Relaxed crystal structures

VNiP (Pnma), relaxed in LDA:
{"group": "Pnma", "cell": {"a": 5.757, "b": 3.422, "c": 6.717}, "sites": [["V", "4c", 0.0266, 0.25, 0.1643], ["Ni", "4c", 0.1457, 0.25, 0.5647], ["P", "4c", 0.2678, 0.25, 0.8727]]}
